Relaxed crystal structures

BaAlBO4 (Cm), relaxed in r2SCAN+rVV10:
{"group": "Cm", "cell": {"a": 8.77, "b": 5.196, "c": 5.009, "beta": 124.63}, "sites": [["Ba", "2a", 0, 0, 0], ["Al", "2a", 0.4808, 0, 0.4838], ["B", "2a", 0.7288, 0, 0.2318], ["O", "2a", 0.5626, 0, 0.238], ["O", "2a", 0.6668, 0, 0.8899], ["O", "4b", 0.3421, 0.2694, 0.3989]]}

BaAlBO4 (P-6), relaxed in r2SCAN+rVV10:
{"group": "P-6", "cell": {"a": 5.1, "c": 3.832}, "sites": [["Ba", "1a", 0, 0, 0], ["Al", "1d", "1/3", "2/3", 0.5], ["B", "1f", "2/3", "1/3", 0.5], ["O", "1c", "1/3", "2/3", 0], ["O", "3k", 0.4048, 0.3465, 0.5]]}
